Relaxed point defects in MgBe2S3 (Cc)

Each is one defect in a periodic cell, named by the atoms that it adds and removes. Nearby atoms may have rearranged, and its site needn't be the most stable one. Unless it was free, the lattice is the bulk crystal's, which may come from another functional.

One S vacancy (Be16Mg8S23, charge +2), relaxed in r2SCAN:
47
Lattice="-5.0787 5.4885 5.8917 -5.0787 -5.4885 5.8917 7.4506 5.4885 5.8854" pbc="T T T"
Mg -0.968 -0.985 2.898
S -2.025 1.132 3.467
Be -1.922 4.473 5.809
Mg -5.085 -4.546 5.908
Mg -1.958 0.946 5.852
Be 4.365 4.596 5.875
S 0.119 4.348 6.406
S -3.075 -1.166 6.496
Be 1.255 2.69 6.45
S -3.087 2.92 6.621
S 0.345 0.88 6.652
S 3.25 2.951 6.708
Be -6.608 -2.586 8.521
Be -2.593 5.963 8.575
Mg -2.783 -0.682 8.772
Be -6.05 0.945 8.765
Be 0.237 0.918 8.826
Be -2.954 2.815 8.765
Be 3.377 6.407 8.777
Be 3.376 2.832 8.865
Mg 0.247 4.542 8.855
S -4.074 1.167 9.425
S 2.231 1.159 9.413
S -0.908 6.639 9.399
S -0.951 2.541 9.531
S -6.892 -0.887 9.563
S -0.602 -0.904 9.629
S -7.172 2.543 9.615
S -3.758 4.635 9.586
S 2.532 4.63 9.607
S 2.217 8.013 9.559
Be -6.993 2.672 11.744
Be -0.82 2.658 11.666
Be 2.385 4.612 11.73
Be 2.353 8.147 11.703
Mg -3.876 0.995 11.808
Be -3.824 4.577 11.75
Mg -0.765 6.424 11.797
S -1.858 4.353 12.34
S 1.283 9.842 12.313
S 1.197 2.963 12.422
S -7.827 0.832 12.482
S -1.59 0.881 12.533
S -5.018 2.986 12.526
S 1.53 6.379 12.535
Be -4.846 2.827 14.65
Mg -1.805 4.565 14.734

One S vacancy (Be16Mg8S23, charge -2), loosely relaxed in r2SCAN:
47
Lattice="-5.0787 5.4885 5.8917 -5.0787 -5.4885 5.8917 7.4506 5.4885 5.8854" pbc="T T T"
Mg -0.985 -0.947 2.891
S -2.058 1.118 3.583
S 1.084 2.586 3.602
Be -2.563 -2.897 5.766
Be -4.262 -1.579 5.835
Be 1.177 2.697 5.793
Be 4.329 4.639 5.801
Mg -4.949 -4.261 5.861
Be -1.874 4.473 5.905
Mg -2.264 0.683 5.991
S 6.369 4.562 6.379
S 0.139 4.371 6.499
S 0.253 0.932 6.596
S 3.191 2.99 6.59
S -3.068 2.916 6.667
S -2.748 6.2 6.694
Mg -2.97 -0.981 8.26
Be 0.21 0.921 8.749
Be 3.371 2.821 8.747
Be -6.055 -2.668 8.818
Be -5.994 0.976 8.791
Be -2.944 2.793 8.806
Be -2.88 6.362 8.804
Be 3.408 6.418 8.839
Mg 0.346 4.517 8.913
S 2.232 1.128 9.335
S -3.982 1.069 9.405
S -0.857 6.579 9.412
S -0.725 -0.858 9.54
S -7.181 2.548 9.576
S -0.902 2.565 9.612
S -3.786 4.588 9.629
S 2.205 8.038 9.611
S -6.87 -0.88 9.653
S 2.662 4.573 9.688
Mg -3.954 1.03 11.786
Be -0.767 2.723 11.779
Be -3.946 4.591 11.789
Mg -0.731 6.476 11.811
Be 2.316 8.239 11.815
S -1.902 4.407 12.362
S -1.632 0.933 12.573
S -5.125 3.004 12.559
S 1.236 3.062 12.596
S 1.478 6.528 12.617
Be -4.903 2.852 14.675
Mg -1.71 4.525 14.756

One S vacancy (Be16Mg8S23, charge -3, atomic moments summing to 0.3 μB), loosely relaxed in r2SCAN:
47
Lattice="-5.0787 5.4885 5.8917 -5.0787 -5.4885 5.8917 7.4506 5.4885 5.8854" pbc="T T T"
Mg -0.974 -0.943 2.944
S -2.069 1.112 3.628
S 1.095 2.612 3.592
Be -2.825 -2.907 5.7
Mg -4.986 -4.302 5.81
Be -4.471 -1.698 5.786
Be 1.219 2.71 5.775
Be 4.344 4.633 5.823
Be -5.101 2.76 5.946
Be -1.894 4.514 5.9
Mg -2.153 0.71 6.079
S 6.373 4.546 6.425
S 0.136 4.377 6.481
S 0.331 0.951 6.558
S 3.203 3.001 6.603
S -3.061 2.947 6.662
S -2.764 6.237 6.693
Mg -2.912 -0.983 8.145
Be 0.154 0.885 8.702
Be -6.068 -2.677 8.837
Be -5.996 0.989 8.817
Be -2.944 2.756 8.792
Be 3.348 2.807 8.794
Be -2.874 6.387 8.801
Mg 0.294 4.509 8.886
Be 3.399 6.416 8.858
S 2.193 1.092 9.295
S -3.998 1.053 9.418
S -0.842 6.6 9.399
S -6.872 -0.871 9.65
S -0.715 -0.878 9.574
S -0.917 2.537 9.594
S -7.204 2.563 9.587
S -3.76 4.592 9.629
S 2.238 8.052 9.644
S 2.589 4.578 9.662
Mg -3.948 1.038 11.795
Be -0.775 2.706 11.779
Be -3.855 4.611 11.795
Mg -0.689 6.52 11.795
S -1.825 4.442 12.338
S -1.631 0.929 12.59
S -4.96 3.04 12.616
S 1.167 2.991 12.614
S 1.512 6.523 12.629
Be -4.839 2.875 14.698
Mg -1.703 4.53 14.734

One Mg vacancy (Be16Mg7S24, charge -2), relaxed in r2SCAN:
47
Lattice="-5.0787 5.4885 5.8917 -5.0787 -5.4885 5.8917 7.4506 5.4885 5.8854" pbc="T T T"
Mg -0.95 -0.934 2.806
S -2.072 1.117 3.493
S 1.025 2.528 3.673
Be 1.182 2.669 5.826
Be 4.421 4.555 5.846
Mg -1.95 0.959 5.872
Be -1.951 4.635 5.872
S -3.048 -1.125 6.436
S 0.091 4.366 6.441
S 0.346 0.888 6.649
S -3.075 2.946 6.641
S 3.182 2.955 6.618
Be -6.085 -2.665 8.695
Be -2.888 6.402 8.706
Mg -2.915 -0.983 8.813
Be -6.044 0.921 8.795
Be 0.314 0.948 8.824
Be -2.927 2.821 8.791
Be 3.29 2.769 8.807
Mg 0.222 4.512 8.832
Be 3.375 6.405 8.785
S -4.017 1.106 9.393
S -0.88 6.6 9.399
S 2.222 1.177 9.503
S -6.898 -0.879 9.6
S -0.628 -0.879 9.574
S -0.932 2.545 9.593
S -7.167 2.564 9.56
S -3.76 4.607 9.6
S 2.505 4.613 9.595
S 2.218 8.023 9.565
Be -7.087 2.603 11.736
Be -3.851 4.574 11.749
Mg -3.882 0.964 11.783
Be -0.693 2.685 11.791
Be 2.359 4.497 11.762
Mg -0.757 6.447 11.797
Be 2.306 8.194 11.75
S 1.311 9.899 12.248
S -1.863 4.376 12.393
S -7.912 0.874 12.517
S -1.592 0.877 12.539
S 1.267 2.897 12.497
S -5.024 2.952 12.519
S 1.537 6.359 12.542
Be -4.868 2.815 14.679
Mg -1.793 4.632 14.829

One Mg vacancy (Be16Mg7S24, charge -1, atomic moments summing to 0.7 μB), relaxed in r2SCAN:
47
Lattice="-5.0787 5.4885 5.8917 -5.0787 -5.4885 5.8917 7.4506 5.4885 5.8854" pbc="T T T"
Mg -0.93 -0.939 2.816
S -2.055 1.111 3.481
S 1.037 2.521 3.68
Be 1.179 2.67 5.84
Be 4.406 4.548 5.847
Mg -1.927 0.963 5.871
Be -1.954 4.62 5.861
S -3.033 -1.117 6.429
S 0.083 4.365 6.433
S -3.074 2.941 6.63
S 0.368 0.883 6.682
S 3.18 2.94 6.657
Be -6.04 -2.702 8.72
Be -2.885 6.397 8.71
Mg -2.927 -0.976 8.812
Be -6.038 0.919 8.792
Be -2.947 2.824 8.783
Be 3.308 2.811 8.845
Mg 0.212 4.527 8.819
Be 3.389 6.416 8.77
Be 0.244 0.942 8.851
S -4.024 1.112 9.388
S -0.888 6.604 9.397
S 2.174 1.194 9.548
S -6.887 -0.893 9.57
S -0.642 -0.89 9.587
S -7.173 2.559 9.558
S -0.951 2.557 9.589
S -3.755 4.609 9.611
S 2.507 4.635 9.585
S 2.217 8.012 9.561
Be -7.086 2.608 11.737
Be 2.409 4.552 11.721
Be 2.337 8.172 11.725
Mg -3.886 0.963 11.779
Be -0.741 2.676 11.754
Be -3.85 4.563 11.759
Mg -0.761 6.449 11.783
S 1.316 9.87 12.236
S -1.852 4.377 12.421
S -7.929 0.872 12.511
S -1.584 0.872 12.529
S -5.025 2.95 12.524
S 1.267 2.955 12.45
S 1.534 6.356 12.538
Be -4.874 2.809 14.674
Mg -1.791 4.608 14.866

One Be vacancy (Be15Mg8S24, charge -2), relaxed in r2SCAN:
47
Lattice="-5.0787 5.4885 5.8917 -5.0787 -5.4885 5.8917 7.4506 5.4885 5.8854" pbc="T T T"
Mg -0.97 -0.947 2.946
S -2.107 1.123 3.487
S 0.945 2.473 3.516
Mg -5.047 -4.454 5.883
Mg -1.841 0.997 5.887
Be -1.852 4.594 5.852
Be 4.391 4.551 5.926
S -3.036 -1.083 6.431
S 0.074 4.354 6.404
S -3.07 2.948 6.621
S 0.352 0.794 6.702
S 3.32 3.021 6.744
Be -6.044 -2.69 8.72
Mg 0.193 4.505 8.729
Be -6.022 0.911 8.799
Be 0.229 0.857 8.751
Be -2.938 2.798 8.782
Be 3.386 2.848 8.777
Be -2.954 6.417 8.755
Be 3.349 6.41 8.788
Mg -2.947 -1.055 8.856
S -4.01 1.086 9.378
S 2.256 1.134 9.392
S -0.926 6.581 9.408
S -6.902 -0.889 9.563
S -7.146 2.543 9.626
S -0.931 2.518 9.56
S -3.768 4.572 9.609
S 2.479 4.623 9.602
S 2.195 8.033 9.588
S -0.645 -0.914 9.653
Be -0.802 2.687 11.7
Be 2.398 4.608 11.728
Be 2.376 8.175 11.748
Mg -3.929 0.878 11.78
Be -7.02 2.677 11.767
Be -3.915 4.569 11.802
Mg -0.845 6.515 11.801
S -1.874 4.371 12.335
S 1.352 9.92 12.336
S -7.858 0.878 12.512
S -1.608 0.907 12.54
S 1.196 2.988 12.462
S 1.504 6.394 12.536
S -5.019 2.894 12.555
Be -4.919 2.792 14.708
Mg -1.748 4.54 14.719

One interstitial S atom (Be16Mg8S25, charge -2), relaxed in r2SCAN:
49
Lattice="-5.0787 5.4885 5.8917 -5.0787 -5.4885 5.8917 7.4506 5.4885 5.8854" pbc="T T T"
Mg -1.096 -0.883 2.977
Be -0.877 2.807 3.032
S -2.106 1.191 3.652
S 1.112 2.537 3.733
Be -1.992 -2.729 5.846
Mg -5.029 -4.694 5.92
Be -5.027 -0.956 5.905
Be 1.274 2.766 5.878
Be 4.223 4.567 5.886
Be -1.422 4.783 5.951
Mg -1.983 1.328 6.101
S -3.814 2.961 6.102
S 0.671 4.802 6.191
S -3.002 -0.971 6.453
S 6.133 4.349 6.472
S 0.43 0.907 6.704
S 3.227 2.864 6.688
S 3.567 6.346 6.816
S -1.476 3.38 7.431
Be -3.344 3.095 8.113
Mg 0.238 4.379 8.709
Be -6.012 0.93 8.766
Be 3.368 2.717 8.843
Be -2.897 6.394 8.767
Mg -2.994 -0.875 8.857
Be 0.363 0.847 8.946
Be 3.319 6.334 8.896
S -3.979 1.327 9.124
S 2.414 0.922 9.423
S -0.923 6.485 9.377
S -3.862 4.661 9.542
S 1.96 7.894 9.454
S -0.699 -0.942 9.605
S -7.17 2.541 9.594
S 2.509 4.504 9.65
S -6.725 -0.859 9.687
S -0.521 2.376 10.006
Mg -3.472 1.452 11.473
Be 1.808 8.012 11.568
Be -3.878 4.596 11.781
Mg -0.96 6.267 11.761
Be -0.514 2.554 11.985
S -7.8 0.945 12.533
S -5.078 2.985 12.461
S -1.877 4.192 12.483
S 1.293 6.215 12.532
S 1.447 2.861 12.706
Be -5.028 2.737 14.594
Mg -1.606 4.261 14.966

One interstitial S atom (Be16Mg8S25, charge -1, atomic moments summing to 0.7 μB), loosely relaxed in r2SCAN:
49
Lattice="-5.0787 5.4885 5.8917 -5.0787 -5.4885 5.8917 7.4506 5.4885 5.8854" pbc="T T T"
Mg -1.149 -0.854 2.964
S -2.111 1.224 3.653
S 1.103 2.548 3.715
Be 4.269 4.587 5.845
Be -5.023 -0.905 5.88
Be 1.264 2.714 5.852
Be -1.821 4.559 5.991
Mg -1.936 1.228 6.133
S -3.561 3.084 6.244
S 0.368 4.577 6.256
S -3.002 -1.009 6.442
S 6.201 4.408 6.446
S 0.462 0.877 6.671
S 3.228 2.921 6.651
S -1.548 3.06 7.923
Be -3.452 3.02 8.377
Mg 0.285 4.489 8.709
Mg -2.955 -0.897 8.829
Be -6.051 0.916 8.784
Be 3.387 2.761 8.806
Be -2.917 6.398 8.778
Be -5.975 -2.656 8.899
Be 0.479 0.789 8.85
Be 3.358 6.38 8.86
S -4.046 1.233 9.254
S 2.495 0.927 9.361
S -0.913 6.527 9.365
S 2.049 7.97 9.462
S -6.802 -0.873 9.644
S -0.656 -0.905 9.581
S -7.169 2.55 9.593
S 2.552 4.565 9.62
S -3.937 4.687 9.565
S -0.234 2.392 9.94
Mg -3.734 1.195 11.627
Be 1.996 8.151 11.556
Mg 2.395 0.907 11.749
Be -7.057 2.716 11.739
Be -3.881 4.57 11.718
Mg -0.861 6.362 11.747
Be -0.58 2.602 11.924
S -1.852 4.253 12.309
S -5.072 2.982 12.49
S 1.41 6.335 12.509
S -7.844 0.905 12.555
S -1.57 0.88 12.623
S 1.395 2.928 12.674
Be -4.991 2.772 14.619
Mg -1.59 4.314 14.714

One interstitial Mg atom (Be16Mg9S24, charge +2), loosely relaxed in r2SCAN:
49
Lattice="-5.0787 5.4885 5.8917 -5.0787 -5.4885 5.8917 7.4506 5.4885 5.8854" pbc="T T T"
Mg -1.046 -0.943 2.914
S -2.081 1.206 3.505
S 1.121 2.566 3.724
Be -2.006 -2.786 5.826
Be -1.919 4.612 5.846
Mg -5.05 -4.502 5.888
Be -5.057 -0.849 5.871
Mg -1.979 1.005 5.913
Be 1.212 2.734 5.866
Be 4.367 4.606 5.854
S -3.057 -1.088 6.441
S 0.086 4.392 6.446
S -3.091 3.011 6.614
S 3.188 3.027 6.643
S 0.352 0.912 6.666
Be -3.02 2.88 8.747
Mg -2.936 -0.89 8.814
Be -6.026 0.964 8.781
Be 0.151 1.162 8.838
Be 3.336 2.861 8.776
Mg 0.236 4.573 8.809
Be 3.32 6.325 8.801
Be -2.892 6.426 8.778
Be -5.851 -2.6 8.895
S -4.033 1.18 9.385
S 2.167 1.247 9.413
S -0.92 6.582 9.45
S 2.195 8.069 9.534
S -6.827 -0.839 9.609
S -0.612 -0.825 9.58
S -7.211 2.552 9.581
S -1.021 2.657 9.554
S 2.499 4.625 9.619
S -3.83 4.661 9.551
Be -0.802 2.679 11.617
Be -3.935 4.591 11.604
Mg -3.919 0.981 11.758
Mg -0.739 6.533 11.848
Be 2.375 8.227 11.751
S -1.889 4.414 12.326
S 1.268 9.905 12.312
S -1.608 0.941 12.545
S -5.023 2.996 12.544
S 1.211 3.001 12.546
S 1.552 6.429 12.53
S -7.847 0.923 12.55
Mg -0.831 3.284 14.226
Mg -3.404 4.701 14.22
Be -5.02 2.729 14.689

One interstitial Mg atom (Be16Mg9S24, charge +1, atomic moments summing to 0.2 μB), loosely relaxed in r2SCAN:
49
Lattice="-5.0787 5.4885 5.8917 -5.0787 -5.4885 5.8917 7.4506 5.4885 5.8854" pbc="T T T"
Mg -1.028 -0.951 2.912
S -2.068 1.191 3.514
S 1.126 2.563 3.723
Be 4.315 4.609 5.829
Mg -5.067 -4.508 5.916
Be -5.052 -0.86 5.864
Mg -1.981 0.99 5.923
Be 1.207 2.739 5.861
Be -1.913 4.61 5.852
S -3.062 -1.1 6.462
S 0.082 4.397 6.455
S -3.085 3.009 6.617
S 3.178 3.02 6.647
S 0.347 0.914 6.658
Be -3.024 2.888 8.743
Be -6.035 0.973 8.769
Be 0.141 1.134 8.827
Be 3.33 2.855 8.781
Mg 0.221 4.578 8.822
Be 3.33 6.339 8.822
Be -2.886 6.426 8.773
Be -5.843 -2.628 8.891
Mg -2.931 -0.878 8.856
S -4.05 1.196 9.367
S 2.157 1.263 9.444
S -0.9 6.628 9.421
S -6.814 -0.844 9.609
S -0.627 -0.819 9.582
S -7.227 2.551 9.565
S -1.024 2.645 9.558
S 2.494 4.625 9.615
S -3.82 4.667 9.558
S 2.219 8.061 9.56
Be -0.789 2.69 11.636
Be -3.928 4.583 11.628
Mg -3.911 0.975 11.737
Be -7.095 2.685 11.694
Mg -0.744 6.542 11.821
Be 2.381 8.217 11.753
S -1.882 4.425 12.326
S 1.243 9.893 12.312
S -7.861 0.914 12.544
S -5.052 2.983 12.495
S 1.206 3.002 12.547
S 1.541 6.423 12.522
S -1.612 0.948 12.554
Mg -0.821 3.274 14.23
Mg -3.353 4.712 14.255
Be -4.962 2.786 14.642

S in place of one Mg atom (Be16Mg7S25, charge +2), loosely relaxed in r2SCAN:
48
Lattice="-5.0787 5.4885 5.8917 -5.0787 -5.4885 5.8917 7.4506 5.4885 5.8854" pbc="T T T"
Mg -0.937 -0.956 2.949
Be -0.925 2.753 3.037
S -2.059 1.111 3.504
S 1.049 2.516 3.716
Be -4.896 -0.797 5.751
Be -1.903 4.539 5.804
Be 4.275 4.551 5.849
Mg -1.886 0.996 5.912
Be 1.166 2.652 5.882
S -2.991 -1.107 6.436
S 0.086 4.362 6.436
S -3.09 2.979 6.603
S 0.416 0.869 6.748
S 3.168 2.914 6.695
Mg -2.946 -0.959 8.83
Be -5.986 0.91 8.773
Be 0.075 0.89 8.842
Be -2.968 2.839 8.756
Be 3.438 2.939 8.813
Mg 0.214 4.538 8.813
Be -2.891 6.404 8.814
Be 3.391 6.449 8.767
S -4.013 1.136 9.376
S -0.884 6.619 9.354
S -6.849 -0.903 9.542
S -0.655 -0.902 9.616
S 2.21 1.184 9.601
S -7.159 2.521 9.568
S -0.958 2.553 9.553
S -3.739 4.622 9.609
S 2.527 4.648 9.562
S 2.199 8.019 9.565
Be -0.925 2.621 11.644
S 2.285 1.154 11.711
Be -6.949 2.727 11.706
Mg -0.728 6.47 11.737
Be 2.388 8.127 11.682
Mg -3.908 0.961 11.76
Be -3.818 4.567 11.75
S 1.149 9.716 12.349
S 1.282 2.892 12.375
S -1.793 4.382 12.368
S -7.719 0.926 12.531
S -1.61 0.873 12.531
S -4.976 2.978 12.522
S 1.561 6.331 12.522
Be -4.877 2.826 14.654
Mg -1.699 4.478 14.762

S in place of one Mg atom (Be16Mg7S25, charge +4), loosely relaxed in r2SCAN:
48
Lattice="-5.0787 5.4885 5.8917 -5.0787 -5.4885 5.8917 7.4506 5.4885 5.8854" pbc="T T T"
Mg -1.038 -0.948 3.028
Be -0.994 2.731 3.167
S -2.145 1.109 3.572
S 0.991 2.518 3.773
Be -4.847 -0.711 5.722
Be -1.767 4.456 5.844
Be 4.237 4.628 5.819
Be 1.246 2.64 5.908
Mg -1.864 1.001 5.977
S 0.195 4.328 6.39
S 6.353 4.606 6.366
S -3.009 -1.1 6.471
S -3.082 3.022 6.609
S 3.284 2.914 6.682
S 0.464 0.878 6.756
S -2.245 6.426 7.073
Be -3.002 2.816 8.748
Mg 0.244 4.355 8.744
Be 0.047 0.847 8.83
Be -6.029 0.911 8.786
Be 3.334 6.42 8.765
S -0.999 6.559 8.797
Mg -3.024 -0.956 8.856
Be 3.421 2.888 8.851
Be -3.193 6.353 8.953
S -4.069 1.141 9.346
S -1.019 2.49 9.532
S 2.116 7.999 9.546
S -6.89 -0.89 9.587
S -0.723 -0.941 9.607
S 2.106 1.056 9.556
S -7.21 2.482 9.648
S -3.825 4.568 9.632
S 2.491 4.612 9.568
Be -0.905 2.57 11.619
Be 2.476 8.156 11.623
Mg -3.915 0.986 11.719
S 2.232 0.996 11.668
Be -3.783 4.612 11.749
Mg -0.732 6.45 11.719
Be -6.894 2.815 11.763
S -1.743 4.372 12.285
S 1.227 2.664 12.356
S -1.659 0.872 12.542
S -4.924 3.049 12.471
S 1.539 6.407 12.491
Be -4.877 2.928 14.544
Mg -1.704 4.416 14.689

S in place of one Mg atom (Be16Mg7S25, charge -2), relaxed in r2SCAN:
48
Lattice="-5.0787 5.4885 5.8917 -5.0787 -5.4885 5.8917 7.4506 5.4885 5.8854" pbc="T T T"
Mg -0.99 -0.945 2.753
Be -0.76 2.57 3.052
S -2.093 1.041 3.611
S 1.212 2.408 3.856
Be -1.848 4.547 5.829
Be 4.415 4.511 5.8
Be 1.283 2.585 5.934
Mg -1.988 0.909 5.965
S -3.088 -1.177 6.411
S 0.167 4.287 6.44
S -3.087 2.946 6.584
S 0.312 0.848 6.674
S 3.248 2.902 6.664
S -5.352 -3.432 7.045
Be -2.997 2.785 8.7
Be -2.777 6.304 8.741
Be 3.421 6.445 8.722
Mg -2.963 -1.072 8.792
Be -6.004 0.861 8.774
Be 0.298 0.873 8.813
Be 3.341 2.73 8.813
Mg 0.275 4.417 8.833
S -4.01 1.052 9.372
S -1.029 2.487 9.442
S -0.779 6.519 9.399
S -6.8 -0.992 9.543
S -0.656 -0.941 9.544
S 2.218 1.153 9.51
S -7.14 2.5 9.549
S -3.798 4.564 9.549
S 2.581 4.643 9.477
S 2.249 8.038 9.503
Be -1.002 2.682 11.54
Be 2.381 4.688 11.571
Be -7.065 2.565 11.718
Be -3.949 4.574 11.701
Be 2.328 8.22 11.679
Mg -3.902 0.916 11.773
Mg -0.717 6.408 11.786
S 0.814 3.399 12.133
S 1.287 9.863 12.191
S -1.998 4.401 12.319
S -7.721 0.783 12.533
S -1.579 0.877 12.473
S -5.032 2.922 12.493
S 1.597 6.434 12.504
Be -4.843 2.781 14.646
Mg -1.724 4.622 14.775

S in place of one Mg atom (Be16Mg7S25, charge -4), loosely relaxed in r2SCAN:
48
Lattice="-5.0787 5.4885 5.8917 -5.0787 -5.4885 5.8917 7.4506 5.4885 5.8854" pbc="T T T"
S 0.667 1.179 1.579
Mg -0.704 -0.644 2.546
S -2.186 1.091 3.437
S 1.159 2.571 4.127
Be -1.702 4.494 5.586
Mg -1.995 0.968 5.838
Be 4.262 4.556 5.816
Be 1.298 2.598 6.111
S -3.098 -1.173 6.394
S -3.115 3.008 6.579
S 0.166 4.175 6.58
S 3.244 2.915 6.741
S 0.28 0.876 6.758
Be -5.951 -3.19 8.16
Be 3.289 6.408 8.682
Mg -3.031 -1.088 8.812
Be -6.047 0.931 8.75
Be -2.98 2.806 8.775
Be 3.366 2.79 8.84
Be 0.298 0.927 8.885
Mg 0.133 4.538 8.901
Be -3.175 6.445 9.028
S -6.769 -0.987 9.378
S -4.042 1.08 9.372
S -7.063 2.743 9.376
S -0.94 6.627 9.393
S 2.262 1.165 9.512
S -1.018 2.532 9.546
S 2.464 4.629 9.535
S 2.191 8.048 9.504
S -0.732 -0.864 9.571
S -3.757 4.515 9.783
Be -6.917 2.74 11.485
Be 2.305 4.512 11.649
Be -0.955 2.727 11.682
Be 2.274 8.182 11.657
Mg -4.358 0.927 11.794
Mg -0.714 6.485 11.768
Be -3.835 4.645 11.879
S -6.872 0.87 12.096
S 1.146 9.789 12.094
S 0.982 3.022 12.175
S -1.878 4.481 12.434
S -1.822 0.891 12.456
S 1.573 6.364 12.475
S -4.947 3.122 12.59
Be -4.92 2.857 14.687
Mg -1.691 4.635 14.864

S in place of one Mg atom (Be16Mg7S25, charge +3, atomic moments summing to 0.7 μB), loosely relaxed in r2SCAN:
48
Lattice="-5.0787 5.4885 5.8917 -5.0787 -5.4885 5.8917 7.4506 5.4885 5.8854" pbc="T T T"
Mg -0.943 -0.913 2.983
Be -0.894 2.773 3.138
S -2.056 1.148 3.502
S 1.058 2.562 3.796
Be -4.852 -0.805 5.746
Be -1.92 4.47 5.745
Be -1.881 -2.659 5.757
Be 4.28 4.544 5.842
S -4.976 -4.331 5.853
Mg -1.831 1.06 5.91
Be 1.18 2.692 5.946
S -2.935 -1.024 6.431
S 0.032 4.386 6.46
S -3.127 2.996 6.592
S 3.196 2.901 6.703
S 0.462 0.873 6.792
Be -2.978 2.848 8.744
Mg -2.936 -0.937 8.823
Be -5.967 0.907 8.76
Be 0.036 0.861 8.846
Be 3.465 2.94 8.816
Mg 0.228 4.534 8.832
Be 3.386 6.445 8.766
Be -2.978 6.42 8.921
S -0.943 6.608 9.267
S -4.007 1.147 9.369
S -6.866 -0.894 9.53
S -7.128 2.537 9.547
S -0.955 2.544 9.532
S -0.654 -0.921 9.623
S 2.326 1.177 9.638
S -3.76 4.617 9.626
S 2.543 4.647 9.553
S 2.168 7.991 9.55
Be -1.027 2.578 11.593
Mg -3.911 0.948 11.75
Mg -0.758 6.446 11.671
Be 2.361 8.072 11.664
Be -3.819 4.555 11.768
S -1.784 4.349 12.349
S 1.5 2.866 12.382
S 1.126 9.605 12.409
S -1.606 0.852 12.529
S -7.981 1.032 12.472
S -5.011 2.957 12.503
S 1.52 6.287 12.503
Be -4.904 2.816 14.633
Mg -1.708 4.431 14.738

S in place of one Mg atom (Be16Mg7S25, charge +1, atomic moments summing to 0.7 μB), loosely relaxed in r2SCAN:
48
Lattice="-5.0787 5.4885 5.8917 -5.0787 -5.4885 5.8917 7.4506 5.4885 5.8854" pbc="T T T"
Mg -0.928 -0.978 2.918
Be -0.93 2.761 3.024
S -2.046 1.1 3.484
S 1.058 2.499 3.689
Be -4.952 -0.823 5.772
Be -1.874 4.528 5.847
Be 4.343 4.545 5.85
Mg -1.921 0.945 5.89
Be 1.189 2.639 5.862
S -3.02 -1.156 6.436
S 0.127 4.332 6.432
S -3.07 2.94 6.615
S 0.376 0.87 6.713
S 3.179 2.924 6.666
Mg -2.934 -0.972 8.826
Be -5.994 0.907 8.787
Be 0.091 0.914 8.824
Be -2.969 2.827 8.764
Be 3.411 2.922 8.788
Mg 0.217 4.542 8.808
Be -2.85 6.372 8.786
Be 3.399 6.449 8.757
S -4.013 1.117 9.391
S -0.857 6.617 9.406
S 2.154 1.253 9.499
S -6.854 -0.91 9.562
S -0.641 -0.892 9.606
S -7.174 2.512 9.581
S -0.972 2.568 9.561
S -3.74 4.609 9.618
S 2.532 4.657 9.558
S 2.221 8.021 9.57
S 2.268 1.375 11.604
Be -6.981 2.636 11.741
Be -0.915 2.665 11.674
Be 2.382 8.129 11.707
Mg -3.901 0.952 11.776
Be -3.842 4.568 11.76
Mg -0.711 6.468 11.776
S 1.203 9.705 12.348
S 1.18 3.013 12.351
S -1.836 4.406 12.405
S -1.593 0.877 12.524
S -4.983 2.965 12.532
S 1.576 6.336 12.537
S -7.674 0.835 12.568
Be -4.863 2.82 14.669
Mg -1.726 4.528 14.813

S in place of one Mg atom (Be16Mg7S25, charge -1, atomic moments summing to 0.7 μB), relaxed in r2SCAN:
48
Lattice="-5.0787 5.4885 5.8917 -5.0787 -5.4885 5.8917 7.4506 5.4885 5.8854" pbc="T T T"
Mg -0.984 -1.04 2.826
Be -0.73 2.559 3.027
S -2.058 1.023 3.556
S 1.205 2.446 3.826
Be -1.89 4.541 5.813
Be 4.4 4.535 5.81
Mg -1.979 0.897 5.938
Be 1.243 2.619 5.92
S -3.114 -1.198 6.441
S 0.123 4.327 6.435
S -3.087 2.933 6.574
S 0.322 0.853 6.659
S 3.217 2.938 6.66
S -5.405 -3.653 6.931
Be -2.979 2.795 8.702
Be 3.417 6.446 8.717
Mg -2.917 -1.02 8.829
Be -6.002 0.845 8.779
Be 0.305 0.88 8.801
Be 3.326 2.731 8.811
Mg 0.266 4.447 8.819
Be -2.785 6.326 8.773
S -4.01 1.075 9.367
S -1.004 2.497 9.443
S -0.787 6.544 9.387
S -6.795 -1.009 9.535
S 2.219 1.147 9.501
S 2.572 4.642 9.498
S 2.258 8.04 9.507
S -0.623 -0.926 9.559
S -7.167 2.459 9.571
S -3.78 4.573 9.553
Be -0.983 2.679 11.521
Be 2.416 4.72 11.581
Be -7.059 2.579 11.722
Be -3.918 4.574 11.699
Be 2.349 8.206 11.668
Mg -3.903 0.935 11.765
Mg -0.744 6.457 11.771
S 0.861 3.366 12.237
S -1.944 4.403 12.316
S 1.27 9.825 12.255
S -1.581 0.89 12.469
S -5.035 2.936 12.492
S 1.572 6.422 12.5
S -7.787 0.822 12.552
Be -4.837 2.794 14.645
Mg -1.718 4.621 14.767

S in place of one Mg atom (Be16Mg7S25, charge -3, atomic moments summing to 0.6 μB), loosely relaxed in r2SCAN:
48
Lattice="-5.0787 5.4885 5.8917 -5.0787 -5.4885 5.8917 7.4506 5.4885 5.8854" pbc="T T T"
Mg -0.937 -0.67 2.636
Be -0.828 2.639 3.091
S -2.134 1.118 3.717
S 1.183 2.426 3.896
Be 4.419 4.454 5.777
Be -1.803 4.559 5.874
Mg -2.009 0.904 6.046
Be 1.317 2.578 5.966
S -3.073 -1.211 6.422
S 3.328 2.785 6.615
S -3.09 2.967 6.597
S 0.198 4.26 6.57
S 0.304 0.836 6.681
S -5.445 -3.472 7.183
Be -3.055 2.779 8.701
Be -2.813 6.325 8.734
Be 3.46 6.473 8.688
Mg -2.998 -1.088 8.802
Be -6.001 0.911 8.789
Be 0.279 0.865 8.807
Be 3.406 2.741 8.756
Mg 0.336 4.319 9.082
S -4.027 1.034 9.422
S -1.123 2.422 9.398
S 2.7 4.678 9.395
S -0.798 6.482 9.394
S -0.67 -0.966 9.525
S 2.21 1.2 9.483
S -7.086 2.588 9.508
S 2.228 8.018 9.496
S -6.834 -0.935 9.567
S -3.818 4.574 9.561
Be -1.03 2.707 11.503
Be 2.466 4.703 11.509
Be -7.055 2.55 11.68
S 0.756 3.617 11.669
Be -3.997 4.546 11.725
Be 2.343 8.213 11.674
Mg -3.883 0.871 11.835
Mg -0.605 6.148 11.772
S 1.299 9.859 12.12
S -2.094 4.333 12.397
S -7.731 0.783 12.51
S -1.532 0.87 12.453
S -5.057 2.881 12.492
S 1.677 6.45 12.528
Be -4.873 2.738 14.65
Mg -1.776 4.635 14.833
